Relaxed crystal structures

RbLiSnO2 (C2/m), relaxed in rev-vdW-DF2:
{"group": "C2/m", "cell": {"a": 14.267, "b": 3.405, "c": 9.94, "beta": 128.5}, "sites": [["Rb", "4i", 0.0058, 0, 0.1989], ["Li", "4i", 0.2553, 0, 0.9225], ["Sn", "4i", 0.3041, 0, 0.3425], ["O", "4i", 0.3162, 0, 0.7894], ["O", "4i", 0.3291, 0, 0.1612]]}

LiNbO2 (P63/mmc), relaxed in rev-vdW-DF2:
{"group": "P6_3/mmc", "cell": {"a": 2.908, "c": 10.441}, "sites": [["Li", "2a", 0, 0, 0], ["Nb", "2d", "2/3", "1/3", 0.25], ["O", "4f", "1/3", "2/3", 0.1229]]}

LiOH (P4/nmm), relaxed in rev-vdW-DF2:
{"group": "P4/nmm", "origin": 1, "cell": {"a": 3.535, "c": 4.326}, "sites": [["Li", "2a", 0, 0, 0], ["O", "2c", 0, 0.5, 0.197], ["H", "2c", 0, 0.5, 0.4213]]}

LiTlO (R-3m), relaxed in rev-vdW-DF2:
{"group": "R-3m", "cell": {"a": 3.413, "c": 28.038}, "sites": [["Tl", "6c", 0, 0, 0.1036], ["O", "6c", 0, 0, 0.3786], ["Li", "6c", 0, 0, 0.3083]]}

LiNb2O4H (R-3m), relaxed in rev-vdW-DF2:
{"group": "R-3m", "cell": {"a": 2.927, "c": 30.54}, "sites": [["Li", "3a", 0, 0, 0], ["Nb", "6c", 0, 0, 0.2481], ["O", "6c", 0, 0, 0.3753], ["O", "6c", 0, 0, 0.4606], ["H", "3b", 0, 0, 0.5]]}

LiTlO (Pmmn), relaxed in rev-vdW-DF2:
{"group": "Pmmn", "origin": 2, "cell": {"a": 3.571, "b": 3.355, "c": 8.461}, "sites": [["O", "2a", 0.25, 0.25, 0.1143], ["Li", "2b", 0.25, 0.75, 0.9733], ["Tl", "2b", 0.25, 0.75, 0.3175]]}

Li2TlO(OH) (Amm2), relaxed in rev-vdW-DF2:
{"group": "Amm2", "cell": {"a": 3.602, "b": 3.373, "c": 13.463}, "sites": [["O", "2a", 0, 0, 0.0704], ["Tl", "2a", 0, 0, 0.6967], ["Li", "2a", 0, 0, 0.4833], ["Li", "2b", 0.5, 0, 0.007], ["O", "2b", 0.5, 0, 0.4349], ["H", "2b", 0.5, 0, 0.3628]]}

Li2H(OH) (P4/nmm), relaxed in rev-vdW-DF2:
{"group": "P4/nmm", "origin": 1, "cell": {"a": 3.622, "c": 8.184}, "sites": [["Li", "2a", 0, 0, 0], ["Li", "2b", 0, 0, 0.5], ["O", "2c", 0, 0.5, 0.1011], ["H", "2c", 0, 0.5, 0.22], ["H", "2c", 0, 0.5, 0.4451]]}

Li3H(OH)2 (I4/mmm), relaxed in rev-vdW-DF2:
{"group": "I4/mmm", "cell": {"a": 2.916, "c": 15.035}, "sites": [["Li", "2a", 0, 0, 0], ["H", "2b", 0, 0, 0.5], ["O", "4e", 0, 0, 0.1409], ["H", "4e", 0, 0, 0.2055], ["Li", "4e", 0, 0, 0.3781]]}

LiPbO(OH) (Pmn21), relaxed in rev-vdW-DF2:
{"group": "Pmn2_1", "cell": {"a": 3.591, "b": 9.411, "c": 3.627}, "sites": [["Li", "2a", 0, 0.0008, 0.5], ["O", "2a", 0, 0.0887, -0.0003], ["H", "2a", 0, 0.1927, 1.0006], ["O", "2a", 0, 0.4052, 0.949], ["Pb", "2a", 0, 0.645, 0.0173]]}

LiSnO(OH) (Pmn21), relaxed in optB86b-vdW:
{"group": "Pmn2_1", "cell": {"a": 3.463, "b": 9.642, "c": 3.718}, "sites": [["Li", "2a", 0, 0.0065, 0.5], ["O", "2a", 0, 0.0859, -0.0013], ["H", "2a", 0, 0.1863, 0.0188], ["O", "2a", 0, 0.4249, 0.8734], ["Sn", "2a", 0, 0.6382, 0.0442]]}

LiPbO(OH) (P4/nmm), relaxed in rev-vdW-DF2:
{"group": "P4/nmm", "origin": 1, "cell": {"a": 3.588, "c": 9.44}, "sites": [["Li", "2a", 0, 0, 0], ["O", "2c", 0, 0.5, 0.0892], ["H", "2c", 0, 0.5, 0.1929], ["O", "2c", 0, 0.5, 0.4045], ["Pb", "2c", 0, 0.5, 0.6445]]}

LiPbO(OH) (Pmn21), relaxed in r2SCAN:
{"group": "Pmn2_1", "cell": {"a": 3.572, "b": 9.472, "c": 3.646}, "sites": [["Li", "2a", 0, 0.0016, 0.5], ["O", "2a", 0, 0.0869, -0.0003], ["H", "2a", 0, 0.1887, 0.0053], ["O", "2a", 0, 0.4097, 0.9363], ["Pb", "2a", 0, 0.6436, 0.0309]]}
